Relaxed structures from a DFT study of an adlayer of atomic Al on W(110)

They can include metastable forms and reference structures, such as a clean host or a free molecule. Learned potentials proposed many of the starting structures, and made any amorphous part.

A slab (Al10W64), relaxed in rev-vdW-DF2 with the first 32 atoms held:
74
Lattice="10.9878 0 0 -3.6626 10.3594 0 0 0 22.5" pbc="T T F"
W 0 0 6
W 2.747 0 6
W 5.494 0 6
W 8.241 0 6
W -0.916 2.59 6
W 1.831 2.59 6
W 4.578 2.59 6
W 7.325 2.59 6
W -1.831 5.18 6
W 0.916 5.18 6
W 3.663 5.18 6
W 6.41 5.18 6
W -2.747 7.769 6
W 0 7.769 6
W 2.747 7.769 6
W 5.494 7.769 6
W 0.916 1.295 8.243
W 3.663 1.295 8.243
W 6.41 1.295 8.243
W 9.156 1.295 8.243
W 0 3.885 8.243
W 2.747 3.885 8.243
W 5.494 3.885 8.243
W 8.241 3.885 8.243
W -0.916 6.475 8.243
W 1.831 6.475 8.243
W 4.578 6.475 8.243
W 7.325 6.475 8.243
W -1.831 9.064 8.243
W 0.916 9.064 8.243
W 3.663 9.064 8.243
W 6.41 9.064 8.243
W 2.74 0.002 10.507
W 8.234 0.003 10.456
W -0.912 2.591 10.495
W 1.816 2.583 10.477
W 4.569 2.595 10.477
W 7.318 2.594 10.483
W 0.923 5.179 10.486
W 3.675 5.191 10.484
W 6.41 5.18 10.511
W 9.156 5.174 10.461
W -2.74 7.77 10.469
W 0.013 7.779 10.479
W 2.747 7.762 10.493
W 5.504 7.769 10.508
W 1.819 10.353 10.482
W 7.322 10.354 10.511
W 2.741 3.898 12.634
W -0.895 6.466 12.624
W 3.673 1.328 12.69
W 6.364 1.282 12.666
W 9.133 1.275 12.671
W 5.48 3.845 12.728
W 0.016 3.906 12.706
W 8.253 3.881 12.683
W 1.825 6.475 12.712
W 7.346 6.512 12.698
W -1.87 9.031 12.692
W 0.926 9.117 12.734
W 3.68 9.071 12.652
W 6.413 9.058 12.697
W 0.883 1.252 12.751
W 4.609 6.493 12.751
Al 2.724 0.003 14.766
Al 7.86 0.121 14.814
Al 9.992 2.549 14.813
Al 1.923 2.714 14.836
Al 7.08 2.659 14.831
Al 3.472 5.121 14.843
Al 6.332 5.343 14.848
Al -1.868 5.375 14.827
Al -0.103 7.673 14.82
Al 2.786 7.899 14.832

A slab (Al10W64), relaxed in rev-vdW-DF2 with the first 32 atoms held:
74
Lattice="10.9878 0 0 -3.6626 10.3594 0 0 0 22.5" pbc="T T F"
W 0 0 6
W 2.747 0 6
W 5.494 0 6
W 8.241 0 6
W -0.916 2.59 6
W 1.831 2.59 6
W 4.578 2.59 6
W 7.325 2.59 6
W -1.831 5.18 6
W 0.916 5.18 6
W 3.663 5.18 6
W 6.41 5.18 6
W -2.747 7.769 6
W 0 7.769 6
W 2.747 7.769 6
W 5.494 7.769 6
W 0.916 1.295 8.243
W 3.663 1.295 8.243
W 6.41 1.295 8.243
W 9.156 1.295 8.243
W 0 3.885 8.243
W 2.747 3.885 8.243
W 5.494 3.885 8.243
W 8.241 3.885 8.243
W -0.916 6.475 8.243
W 1.831 6.475 8.243
W 4.578 6.475 8.243
W 7.325 6.475 8.243
W -1.831 9.064 8.243
W 0.916 9.064 8.243
W 3.663 9.064 8.243
W 6.41 9.064 8.243
W 2.764 0.011 10.485
W 5.49 0.007 10.519
W 1.829 2.595 10.46
W 4.576 2.599 10.493
W 7.32 2.579 10.495
W 10.057 2.588 10.486
W 0.904 5.19 10.461
W 3.654 5.193 10.462
W 6.417 5.162 10.512
W 9.15 5.178 10.512
W 0.001 7.783 10.499
W 2.744 7.789 10.486
W 5.499 7.756 10.47
W 8.245 7.751 10.485
W -3.654 10.349 10.467
W 4.581 10.348 10.476
W 0.901 1.295 12.646
W 2.741 3.898 12.64
W 3.674 1.327 12.724
W 6.399 1.308 12.669
W 9.136 1.258 12.686
W 8.208 3.838 12.746
W 0.012 3.884 12.671
W 5.486 3.875 12.696
W -0.892 6.503 12.73
W 1.818 6.493 12.655
W 4.575 6.455 12.66
W -1.824 9.069 12.658
W 3.686 9.101 12.71
W 6.418 9.05 12.651
W 7.307 6.442 12.764
W 0.935 9.106 12.788
Al 2.592 0.018 14.828
Al 10.661 0.146 14.842
Al 1.835 2.664 14.809
Al 9.828 2.712 14.84
Al 3.521 5.226 14.795
Al 0.754 5.359 14.848
Al 2.655 7.824 14.825
Al 5.395 7.828 14.803
Al 8.935 5.286 14.887
Al -2.795 7.979 14.875

A slab (Al10W64), relaxed in rev-vdW-DF2 with the first 32 atoms held:
74
Lattice="10.9878 0 0 -3.6626 10.3594 0 0 0 22.5" pbc="T T F"
W 0 0 6
W 2.747 0 6
W 5.494 0 6
W 8.241 0 6
W -0.916 2.59 6
W 1.831 2.59 6
W 4.578 2.59 6
W 7.325 2.59 6
W -1.831 5.18 6
W 0.916 5.18 6
W 3.663 5.18 6
W 6.41 5.18 6
W -2.747 7.769 6
W 0 7.769 6
W 2.747 7.769 6
W 5.494 7.769 6
W 0.916 1.295 8.243
W 3.663 1.295 8.243
W 6.41 1.295 8.243
W 9.156 1.295 8.243
W 0 3.885 8.243
W 2.747 3.885 8.243
W 5.494 3.885 8.243
W 8.241 3.885 8.243
W -0.916 6.475 8.243
W 1.831 6.475 8.243
W 4.578 6.475 8.243
W 7.325 6.475 8.243
W -1.831 9.064 8.243
W 0.916 9.064 8.243
W 3.663 9.064 8.243
W 6.41 9.064 8.243
W 2.751 0.017 10.478
W 5.496 0.012 10.489
W -0.9 2.595 10.478
W 1.833 2.588 10.499
W 4.584 2.596 10.505
W 7.337 2.582 10.487
W 0.908 5.184 10.489
W 3.655 5.185 10.458
W 6.406 5.172 10.505
W 9.146 5.173 10.489
W -0.012 7.778 10.46
W 2.74 7.775 10.489
W 5.496 7.768 10.499
W 8.226 7.76 10.478
W 4.579 10.343 10.478
W -3.658 10.356 10.5
W 9.173 1.283 12.644
W -1.844 9.073 12.648
W 0.914 1.283 12.728
W 6.427 1.325 12.702
W 0.018 3.913 12.71
W 2.761 3.911 12.664
W 5.509 3.874 12.688
W 8.219 3.859 12.702
W -0.916 6.485 12.65
W 1.805 6.493 12.709
W 4.558 6.452 12.664
W 3.642 9.038 12.71
W 0.905 9.061 12.65
W 6.42 9.07 12.728
W 3.704 1.332 12.751
W 7.304 6.423 12.751
Al 8.268 0.128 14.828
Al 9.961 2.521 14.828
Al 1.839 2.778 14.832
Al -1.803 5.23 14.793
Al 3.411 5.357 14.784
Al 0.114 7.689 14.821
Al 5.319 7.7 14.832
Al 1.793 10.316 14.793
Al -2.749 7.902 14.851
Al -1.041 10.317 14.851

A slab (Al12W64), relaxed in rev-vdW-DF2 with the first 32 atoms held:
76
Lattice="10.9878 0 0 -3.6626 10.3594 0 0 0 22.5" pbc="T T F"
W 0 0 6
W 2.747 0 6
W 5.494 0 6
W 8.241 0 6
W -0.916 2.59 6
W 1.831 2.59 6
W 4.578 2.59 6
W 7.325 2.59 6
W -1.831 5.18 6
W 0.916 5.18 6
W 3.663 5.18 6
W 6.41 5.18 6
W -2.747 7.769 6
W 0 7.769 6
W 2.747 7.769 6
W 5.494 7.769 6
W 0.916 1.295 8.243
W 3.663 1.295 8.243
W 6.41 1.295 8.243
W 9.156 1.295 8.243
W 0 3.885 8.243
W 2.747 3.885 8.243
W 5.494 3.885 8.243
W 8.241 3.885 8.243
W -0.916 6.475 8.243
W 1.831 6.475 8.243
W 4.578 6.475 8.243
W 7.325 6.475 8.243
W -1.831 9.064 8.243
W 0.916 9.064 8.243
W 3.663 9.064 8.243
W 6.41 9.064 8.243
W 0 0 10.47
W 2.754 0.01 10.476
W 5.494 0 10.516
W -0.909 2.6 10.476
W 1.831 2.59 10.516
W 4.572 2.58 10.476
W 7.325 2.59 10.47
W -1.831 5.18 10.516
W 0.909 5.17 10.476
W 3.663 5.18 10.47
W 6.416 5.19 10.476
W 0 7.77 10.47
W 2.754 7.779 10.476
W 5.494 7.77 10.516
W 8.234 7.76 10.476
W 4.572 10.35 10.476
W 9.157 1.295 12.62
W 5.494 3.885 12.62
W 1.832 6.475 12.62
W -1.831 9.065 12.62
W 0.899 1.27 12.721
W 3.663 1.296 12.729
W 6.427 1.32 12.72
W 0 3.885 12.729
W 2.764 3.91 12.72
W 8.224 3.86 12.721
W -0.898 6.5 12.721
W 4.561 6.45 12.721
W 7.325 6.475 12.729
W 0.899 9.04 12.721
W 3.663 9.065 12.729
W 6.427 9.089 12.72
Al 8.359 0.156 14.851
Al 9.965 2.427 14.851
Al 1.835 2.587 14.888
Al 4.696 2.746 14.851
Al 6.303 5.017 14.851
Al -1.827 5.178 14.888
Al 1.034 5.335 14.851
Al 2.641 7.606 14.851
Al 5.498 7.768 14.888
Al -2.629 7.925 14.852
Al -1.021 10.196 14.852
Al 1.836 10.358 14.888

A slab (Al12W64), relaxed in rev-vdW-DF2 with the first 32 atoms held:
76
Lattice="10.9878 0 0 -3.6626 10.3594 0 0 0 22.5" pbc="T T F"
W 0 0 6
W 2.747 0 6
W 5.494 0 6
W 8.241 0 6
W -0.916 2.59 6
W 1.831 2.59 6
W 4.578 2.59 6
W 7.325 2.59 6
W -1.831 5.18 6
W 0.916 5.18 6
W 3.663 5.18 6
W 6.41 5.18 6
W -2.747 7.769 6
W 0 7.769 6
W 2.747 7.769 6
W 5.494 7.769 6
W 0.916 1.295 8.243
W 3.663 1.295 8.243
W 6.41 1.295 8.243
W 9.156 1.295 8.243
W 0 3.885 8.243
W 2.747 3.885 8.243
W 5.494 3.885 8.243
W 8.241 3.885 8.243
W -0.916 6.475 8.243
W 1.831 6.475 8.243
W 4.578 6.475 8.243
W 7.325 6.475 8.243
W -1.831 9.064 8.243
W 0.916 9.064 8.243
W 3.663 9.064 8.243
W 6.41 9.064 8.243
W 0.005 0.003 10.47
W 2.757 -0.001 10.492
W 8.238 0.002 10.49
W 1.826 2.587 10.47
W 4.581 2.588 10.49
W 7.333 2.602 10.485
W 10.062 2.591 10.492
W -1.829 5.183 10.511
W 0.912 5.182 10.467
W 3.664 5.186 10.47
W 6.414 5.171 10.492
W -2.743 7.767 10.467
W -0.002 7.766 10.511
W 2.743 7.778 10.492
W 5.493 7.763 10.47
W 1.823 10.348 10.485
W 2.754 3.88 12.645
W 6.402 9.07 12.645
W 0.916 1.295 12.684
W 3.675 1.32 12.719
W 6.41 1.295 12.653
W 9.144 1.27 12.719
W 0.003 3.892 12.68
W 5.474 3.865 12.719
W 1.825 6.469 12.68
W 4.578 6.474 12.684
W 7.331 6.48 12.679
W -1.834 9.057 12.679
W 3.682 9.084 12.72
W 8.251 3.899 12.753
W -0.916 6.475 12.756
W 0.906 9.05 12.753
Al 10.798 0.019 14.841
Al 2.024 2.568 14.841
Al 3.747 5.005 14.841
Al 5.412 7.942 14.841
Al 5.589 0.131 14.864
Al 7.233 2.457 14.864
Al -0.928 2.719 14.866
Al 0.941 5.161 14.864
Al 6.538 5.209 14.866
Al 2.621 7.738 14.866
Al 8.218 7.786 14.863
Al -0.9 10.228 14.866

A slab (Al12W64), relaxed in rev-vdW-DF2 with the first 32 atoms held:
76
Lattice="10.9878 0 0 -3.6626 10.3594 0 0 0 22.5" pbc="T T F"
W 0 0 6
W 2.747 0 6
W 5.494 0 6
W 8.241 0 6
W -0.916 2.59 6
W 1.831 2.59 6
W 4.578 2.59 6
W 7.325 2.59 6
W -1.831 5.18 6
W 0.916 5.18 6
W 3.663 5.18 6
W 6.41 5.18 6
W -2.747 7.769 6
W 0 7.769 6
W 2.747 7.769 6
W 5.494 7.769 6
W 0.916 1.295 8.243
W 3.663 1.295 8.243
W 6.41 1.295 8.243
W 9.156 1.295 8.243
W 0 3.885 8.243
W 2.747 3.885 8.243
W 5.494 3.885 8.243
W 8.241 3.885 8.243
W -0.916 6.475 8.243
W 1.831 6.475 8.243
W 4.578 6.475 8.243
W 7.325 6.475 8.243
W -1.831 9.064 8.243
W 0.916 9.064 8.243
W 3.663 9.064 8.243
W 6.41 9.064 8.243
W 0 0 10.491
W 2.749 0.007 10.491
W 5.494 0 10.463
W -0.916 2.59 10.463
W 1.829 2.583 10.491
W 4.578 2.59 10.491
W 7.327 2.597 10.491
W -1.831 5.18 10.491
W 0.918 5.186 10.491
W 3.663 5.18 10.463
W 6.407 5.173 10.491
W -2.747 7.769 10.463
W -0.002 7.763 10.491
W 2.747 7.769 10.491
W 5.496 7.776 10.491
W 4.576 10.353 10.491
W 0.901 1.266 12.731
W 3.677 1.324 12.731
W 6.409 1.285 12.668
W 9.157 1.305 12.669
W -0.001 3.875 12.668
W 2.748 3.895 12.669
W 5.479 3.855 12.731
W 8.255 3.914 12.731
W -0.93 6.445 12.731
W 1.846 6.504 12.731
W 4.578 6.465 12.668
W 7.326 6.485 12.669
W 3.648 9.035 12.731
W -1.832 9.055 12.668
W 0.916 9.075 12.67
W 6.424 9.094 12.731
Al 5.499 0 14.824
Al -0.911 2.59 14.824
Al 3.667 5.179 14.824
Al -2.742 7.769 14.824
Al 8.349 0.031 14.867
Al 1.939 2.621 14.866
Al 7.223 2.553 14.865
Al 0.814 5.143 14.865
Al 6.517 5.211 14.866
Al 5.392 7.733 14.865
Al 0.108 7.801 14.867
Al -1.017 10.322 14.865

A slab (Al12W64), relaxed in rev-vdW-DF2 with the first 32 atoms held:
76
Lattice="10.9878 0 0 -3.6626 10.3594 0 0 0 22.5" pbc="T T F"
W 0 0 6
W 2.747 0 6
W 5.494 0 6
W 8.241 0 6
W -0.916 2.59 6
W 1.831 2.59 6
W 4.578 2.59 6
W 7.325 2.59 6
W -1.831 5.18 6
W 0.916 5.18 6
W 3.663 5.18 6
W 6.41 5.18 6
W -2.747 7.769 6
W 0 7.769 6
W 2.747 7.769 6
W 5.494 7.769 6
W 0.916 1.295 8.243
W 3.663 1.295 8.243
W 6.41 1.295 8.243
W 9.156 1.295 8.243
W 0 3.885 8.243
W 2.747 3.885 8.243
W 5.494 3.885 8.243
W 8.241 3.885 8.243
W -0.916 6.475 8.243
W 1.831 6.475 8.243
W 4.578 6.475 8.243
W 7.325 6.475 8.243
W -1.831 9.064 8.243
W 0.916 9.064 8.243
W 3.663 9.064 8.243
W 6.41 9.064 8.243
W 2.758 0.009 10.484
W 1.832 2.589 10.47
W 4.58 2.596 10.497
W 7.328 2.591 10.468
W 10.067 2.586 10.489
W -1.832 5.183 10.499
W 0.912 5.184 10.462
W 3.665 5.186 10.473
W 6.412 5.168 10.509
W -0.003 7.776 10.499
W 2.747 7.782 10.489
W 5.493 7.759 10.47
W 8.239 7.755 10.483
W -3.655 10.357 10.477
W 1.826 10.357 10.492
W 4.576 10.355 10.484
W 0.915 1.298 12.697
W 3.674 1.317 12.72
W 6.411 1.307 12.653
W 9.156 1.265 12.709
W 0.005 3.887 12.681
W 2.754 3.891 12.65
W 5.494 3.891 12.747
W 8.234 3.866 12.703
W -0.904 6.497 12.737
W 1.819 6.478 12.666
W 4.572 6.469 12.681
W 7.311 6.454 12.741
W 0.904 9.048 12.747
W -1.828 9.069 12.673
W 3.684 9.092 12.721
W 6.406 9.054 12.651
Al 7.36 2.438 14.829
Al 2.036 2.621 14.849
Al 3.623 5.15 14.841
Al 5.491 7.779 14.814
Al 7.105 10.353 14.847
Al 5.58 0.144 14.856
Al -0.878 2.628 14.879
Al 8.944 5.19 14.894
Al 0.797 5.317 14.86
Al 2.631 7.764 14.855
Al -2.687 7.854 14.889
Al -0.924 10.259 14.866

A slab (Al14W64), relaxed in rev-vdW-DF2 with the first 32 atoms held:
78
Lattice="10.9878 0 0 -3.6626 10.3594 0 0 0 22.5" pbc="T T F"
W 0 0 6
W 2.747 0 6
W 5.494 0 6
W 8.241 0 6
W -0.916 2.59 6
W 1.831 2.59 6
W 4.578 2.59 6
W 7.325 2.59 6
W -1.831 5.18 6
W 0.916 5.18 6
W 3.663 5.18 6
W 6.41 5.18 6
W -2.747 7.769 6
W 0 7.769 6
W 2.747 7.769 6
W 5.494 7.769 6
W 0.916 1.295 8.243
W 3.663 1.295 8.243
W 6.41 1.295 8.243
W 9.156 1.295 8.243
W 0 3.885 8.243
W 2.747 3.885 8.243
W 5.494 3.885 8.243
W 8.241 3.885 8.243
W -0.916 6.475 8.243
W 1.831 6.475 8.243
W 4.578 6.475 8.243
W 7.325 6.475 8.243
W -1.831 9.064 8.243
W 0.916 9.064 8.243
W 3.663 9.064 8.243
W 6.41 9.064 8.243
W -0.001 0.013 10.475
W 2.743 0.003 10.474
W 8.235 0.004 10.482
W -0.914 2.588 10.512
W 1.819 2.586 10.475
W 4.579 2.589 10.472
W 7.331 2.589 10.485
W -1.829 5.175 10.485
W 0.91 5.184 10.482
W 3.662 5.193 10.475
W 6.405 5.183 10.474
W -2.746 7.769 10.472
W 0.005 7.769 10.485
W 2.749 7.768 10.512
W 5.481 7.766 10.475
W 1.834 10.354 10.485
W 2.739 3.89 12.627
W 6.402 9.07 12.627
W 0.917 1.294 12.733
W 3.666 1.303 12.684
W 6.417 1.29 12.694
W 9.15 1.27 12.746
W 0.022 3.9 12.747
W 5.488 3.879 12.683
W 8.232 3.89 12.702
W 1.825 6.449 12.747
W -0.908 6.469 12.694
W 4.58 6.473 12.733
W 7.329 6.483 12.684
W -1.837 9.058 12.683
W 0.907 9.07 12.702
W 3.684 9.079 12.747
Al 7.654 2.287 14.907
Al 4.879 2.378 14.908
Al 2.115 2.607 14.858
Al 3.74 4.907 14.858
Al -1.437 4.971 14.906
Al 6.681 4.987 14.852
Al 0.329 7.466 14.907
Al -2.446 7.558 14.908
Al 5.778 7.787 14.858
Al 7.403 10.087 14.858
Al -0.645 10.167 14.852
Al 2.226 10.151 14.906
Al -0.626 2.385 14.97
Al 3.037 7.564 14.97

A slab (Al14W64), relaxed in rev-vdW-DF2 with the first 32 atoms held:
78
Lattice="10.9878 0 0 -3.6626 10.3594 0 0 0 22.5" pbc="T T F"
W 0 0 6
W 2.747 0 6
W 5.494 0 6
W 8.241 0 6
W -0.916 2.59 6
W 1.831 2.59 6
W 4.578 2.59 6
W 7.325 2.59 6
W -1.831 5.18 6
W 0.916 5.18 6
W 3.663 5.18 6
W 6.41 5.18 6
W -2.747 7.769 6
W 0 7.769 6
W 2.747 7.769 6
W 5.494 7.769 6
W 0.916 1.295 8.243
W 3.663 1.295 8.243
W 6.41 1.295 8.243
W 9.156 1.295 8.243
W 0 3.885 8.243
W 2.747 3.885 8.243
W 5.494 3.885 8.243
W 8.241 3.885 8.243
W -0.916 6.475 8.243
W 1.831 6.475 8.243
W 4.578 6.475 8.243
W 7.325 6.475 8.243
W -1.831 9.064 8.243
W 0.916 9.064 8.243
W 3.663 9.064 8.243
W 6.41 9.064 8.243
W 0.003 0.005 10.48
W 2.738 0.004 10.497
W 5.487 0.007 10.467
W 8.237 0.003 10.467
W -0.907 2.596 10.486
W 1.835 2.587 10.505
W 4.568 2.58 10.482
W 7.32 2.591 10.467
W -1.829 5.191 10.482
W 0.912 5.176 10.488
W 3.658 5.179 10.486
W 6.406 5.194 10.461
W -2.743 7.775 10.502
W -0.007 7.763 10.482
W 2.747 7.764 10.474
W 5.491 7.766 10.491
W 5.488 3.897 12.637
W 0.916 9.066 12.638
W 0.921 1.264 12.737
W 3.661 1.273 12.749
W 6.408 1.308 12.69
W 9.144 1.314 12.677
W -0.006 3.86 12.723
W 2.774 3.903 12.72
W 8.225 3.9 12.669
W -0.907 6.46 12.737
W 1.849 6.472 12.688
W 4.574 6.465 12.737
W 7.319 6.487 12.716
W -1.816 9.056 12.75
W 3.654 9.082 12.675
W 6.391 9.082 12.69
Al 6.497 4.969 14.845
Al 1.906 10.192 14.82
Al 2.132 2.36 14.905
Al 7.616 2.454 14.89
Al 4.827 2.617 14.868
Al -1.543 4.801 14.925
Al 1.338 5.015 14.867
Al 3.08 7.551 14.895
Al 5.83 7.623 14.932
Al 0.326 7.758 14.865
Al 4.835 10.189 14.854
Al -0.605 2.213 14.965
Al -2.38 7.419 14.995
Al -3.25 9.981 14.95

A slab (Al14W64), relaxed in rev-vdW-DF2 with the first 32 atoms held:
78
Lattice="10.9878 0 0 -3.6626 10.3594 0 0 0 22.5" pbc="T T F"
W 0 0 6
W 2.747 0 6
W 5.494 0 6
W 8.241 0 6
W -0.916 2.59 6
W 1.831 2.59 6
W 4.578 2.59 6
W 7.325 2.59 6
W -1.831 5.18 6
W 0.916 5.18 6
W 3.663 5.18 6
W 6.41 5.18 6
W -2.747 7.769 6
W 0 7.769 6
W 2.747 7.769 6
W 5.494 7.769 6
W 0.916 1.295 8.243
W 3.663 1.295 8.243
W 6.41 1.295 8.243
W 9.156 1.295 8.243
W 0 3.885 8.243
W 2.747 3.885 8.243
W 5.494 3.885 8.243
W 8.241 3.885 8.243
W -0.916 6.475 8.243
W 1.831 6.475 8.243
W 4.578 6.475 8.243
W 7.325 6.475 8.243
W -1.831 9.064 8.243
W 0.916 9.064 8.243
W 3.663 9.064 8.243
W 6.41 9.064 8.243
W 2.75 0.009 10.482
W 5.489 0.006 10.495
W 10.984 0.002 10.456
W -0.909 2.602 10.463
W 1.842 2.598 10.493
W 4.574 2.587 10.482
W 7.326 2.589 10.469
W 0.917 5.184 10.493
W 3.656 5.184 10.495
W 6.411 5.184 10.482
W 9.149 5.182 10.495
W -0.002 7.771 10.478
W 2.744 7.767 10.493
W 5.49 7.756 10.493
W 8.233 7.764 10.482
W 4.569 10.349 10.463
W 9.149 1.3 12.615
W 5.509 3.874 12.642
W 0.898 1.304 12.684
W 3.661 1.284 12.737
W 6.433 1.301 12.71
W -0.008 3.891 12.701
W 2.775 3.884 12.742
W 8.243 3.861 12.709
W 4.588 6.448 12.742
W -0.908 6.497 12.71
W 1.854 6.458 12.727
W 7.334 6.479 12.738
W 0.897 9.049 12.71
W -1.862 9.086 12.673
W 3.654 9.07 12.701
W 6.395 9.078 12.684
Al 8.448 0.036 14.823
Al 10.107 2.383 14.823
Al 2.109 2.284 14.921
Al 4.984 2.523 14.858
Al 6.61 4.817 14.859
Al 1.367 4.872 14.931
Al -1.546 5 14.891
Al 3.187 7.444 14.932
Al -2.346 7.634 14.935
Al 5.875 7.61 14.92
Al -0.654 10.026 14.935
Al -3.441 10.203 14.899
Al 2.096 10.151 14.891
Al 0.432 7.464 14.984

A slab (Al14W64), relaxed in rev-vdW-DF2 with the first 32 atoms held:
78
Lattice="10.9878 0 0 -3.6626 10.3594 0 0 0 22.5" pbc="T T F"
W 0 0 6
W 2.747 0 6
W 5.494 0 6
W 8.241 0 6
W -0.916 2.59 6
W 1.831 2.59 6
W 4.578 2.59 6
W 7.325 2.59 6
W -1.831 5.18 6
W 0.916 5.18 6
W 3.663 5.18 6
W 6.41 5.18 6
W -2.747 7.769 6
W 0 7.769 6
W 2.747 7.769 6
W 5.494 7.769 6
W 0.916 1.295 8.243
W 3.663 1.295 8.243
W 6.41 1.295 8.243
W 9.156 1.295 8.243
W 0 3.885 8.243
W 2.747 3.885 8.243
W 5.494 3.885 8.243
W 8.241 3.885 8.243
W -0.916 6.475 8.243
W 1.831 6.475 8.243
W 4.578 6.475 8.243
W 7.325 6.475 8.243
W -1.831 9.064 8.243
W 0.916 9.064 8.243
W 3.663 9.064 8.243
W 6.41 9.064 8.243
W 2.746 0.013 10.475
W 5.49 0.003 10.473
W 10.981 0.005 10.482
W -0.91 2.589 10.485
W 1.833 2.588 10.512
W 4.566 2.586 10.475
W 7.326 2.589 10.472
W 0.918 5.175 10.485
W 3.656 5.184 10.482
W 6.409 5.193 10.475
W 9.152 5.183 10.473
W 0.001 7.769 10.472
W 2.752 7.769 10.485
W 5.496 7.768 10.513
W 8.228 7.766 10.475
W 4.581 10.355 10.485
W 5.487 3.89 12.627
W -1.839 9.07 12.627
W 0.909 1.27 12.747
W 3.664 1.294 12.732
W 6.413 1.303 12.683
W 9.164 1.29 12.694
W -0.008 3.891 12.702
W 2.768 3.899 12.747
W 8.235 3.879 12.683
W 4.572 6.449 12.747
W -0.912 6.482 12.683
W 1.838 6.469 12.695
W 7.327 6.473 12.732
W 0.909 9.059 12.683
W 3.654 9.07 12.702
W 6.431 9.079 12.747
Al -0.588 2.288 14.907
Al 7.622 2.38 14.907
Al 4.86 2.608 14.857
Al 6.486 4.908 14.858
Al -1.562 4.989 14.853
Al 1.308 4.971 14.907
Al 3.075 7.467 14.907
Al 0.297 7.559 14.907
Al -2.465 7.788 14.857
Al -0.839 10.088 14.858
Al 2.101 10.168 14.853
Al 4.972 10.152 14.907
Al 2.122 2.384 14.97
Al 5.784 7.565 14.97

A slab (Al16W64), relaxed in rev-vdW-DF2 with the first 32 atoms held:
80
Lattice="10.9878 0 0 -3.6626 10.3594 0 0 0 22.5" pbc="T T F"
W 0 0 6
W 2.747 0 6
W 5.494 0 6
W 8.241 0 6
W -0.916 2.59 6
W 1.831 2.59 6
W 4.578 2.59 6
W 7.325 2.59 6
W -1.831 5.18 6
W 0.916 5.18 6
W 3.663 5.18 6
W 6.41 5.18 6
W -2.747 7.769 6
W 0 7.769 6
W 2.747 7.769 6
W 5.494 7.769 6
W 0.916 1.295 8.243
W 3.663 1.295 8.243
W 6.41 1.295 8.243
W 9.156 1.295 8.243
W 0 3.885 8.243
W 2.747 3.885 8.243
W 5.494 3.885 8.243
W 8.241 3.885 8.243
W -0.916 6.475 8.243
W 1.831 6.475 8.243
W 4.578 6.475 8.243
W 7.325 6.475 8.243
W -1.831 9.064 8.243
W 0.916 9.064 8.243
W 3.663 9.064 8.243
W 6.41 9.064 8.243
W -0.001 0.003 10.482
W 2.746 0.003 10.482
W 5.493 0.003 10.482
W 8.24 0.003 10.482
W -0.917 2.593 10.482
W 1.83 2.593 10.482
W 4.577 2.593 10.482
W 7.324 2.593 10.482
W -1.832 5.183 10.482
W 0.914 5.183 10.482
W 3.661 5.183 10.482
W 6.408 5.183 10.482
W -2.748 7.772 10.482
W -0.001 7.772 10.482
W 2.746 7.772 10.482
W 5.493 7.772 10.482
W 0.913 1.3 12.706
W 3.66 1.3 12.706
W 6.407 1.3 12.706
W 9.154 1.3 12.706
W -0.003 3.89 12.706
W 2.744 3.89 12.706
W 5.491 3.89 12.706
W 8.238 3.89 12.706
W -0.918 6.479 12.706
W 1.828 6.48 12.706
W 4.575 6.48 12.706
W 7.322 6.479 12.706
W -1.834 9.069 12.706
W 0.912 9.069 12.706
W 3.66 9.069 12.705
W 6.407 9.069 12.706
Al -0.447 2.262 14.944
Al 2.301 2.262 14.945
Al 5.048 2.262 14.944
Al 7.794 2.261 14.945
Al -1.363 4.851 14.944
Al 1.383 4.851 14.944
Al 4.13 4.851 14.944
Al 6.877 4.85 14.944
Al -2.278 7.441 14.945
Al 0.469 7.441 14.944
Al 3.216 7.442 14.944
Al 5.963 7.441 14.945
Al -3.195 10.03 14.944
Al -0.448 10.031 14.944
Al 2.299 10.031 14.944
Al 5.046 10.03 14.944

A slab (W64), relaxed in rev-vdW-DF2 with the first 32 atoms held:
64
Lattice="10.9878 0 0 -3.6626 10.3594 0 0 0 22.5" pbc="T T F"
W 0 0 6
W 2.747 0 6
W 5.494 0 6
W 8.241 0 6
W -0.916 2.59 6
W 1.831 2.59 6
W 4.578 2.59 6
W 7.325 2.59 6
W -1.831 5.18 6
W 0.916 5.18 6
W 3.663 5.18 6
W 6.41 5.18 6
W -2.747 7.769 6
W 0 7.769 6
W 2.747 7.769 6
W 5.494 7.769 6
W 0.916 1.295 8.243
W 3.663 1.295 8.243
W 6.41 1.295 8.243
W 9.156 1.295 8.243
W 0 3.885 8.243
W 2.747 3.885 8.243
W 5.494 3.885 8.243
W 8.241 3.885 8.243
W -0.916 6.475 8.243
W 1.831 6.475 8.243
W 4.578 6.475 8.243
W 7.325 6.475 8.243
W -1.831 9.064 8.243
W 0.916 9.064 8.243
W 3.663 9.064 8.243
W 6.41 9.064 8.243
W -0.001 0 10.489
W 2.746 0.001 10.49
W 5.493 0 10.489
W 8.24 0 10.489
W -0.916 2.59 10.489
W 1.83 2.59 10.489
W 4.577 2.59 10.49
W 7.324 2.59 10.49
W -1.831 5.18 10.489
W 0.915 5.18 10.489
W 3.662 5.18 10.489
W 6.409 5.18 10.49
W -2.747 7.769 10.49
W -0.001 7.77 10.49
W 2.746 7.77 10.49
W 5.493 7.77 10.489
W 0.914 1.294 12.657
W 3.661 1.296 12.657
W 6.407 1.296 12.658
W 9.154 1.294 12.658
W -0.001 3.885 12.658
W 2.746 3.887 12.657
W 5.494 3.886 12.658
W 8.241 3.885 12.658
W -0.916 6.474 12.658
W 1.831 6.477 12.658
W 4.578 6.476 12.658
W 7.324 6.475 12.658
W -1.833 9.064 12.658
W 0.914 9.066 12.658
W 3.661 9.065 12.658
W 6.408 9.065 12.658
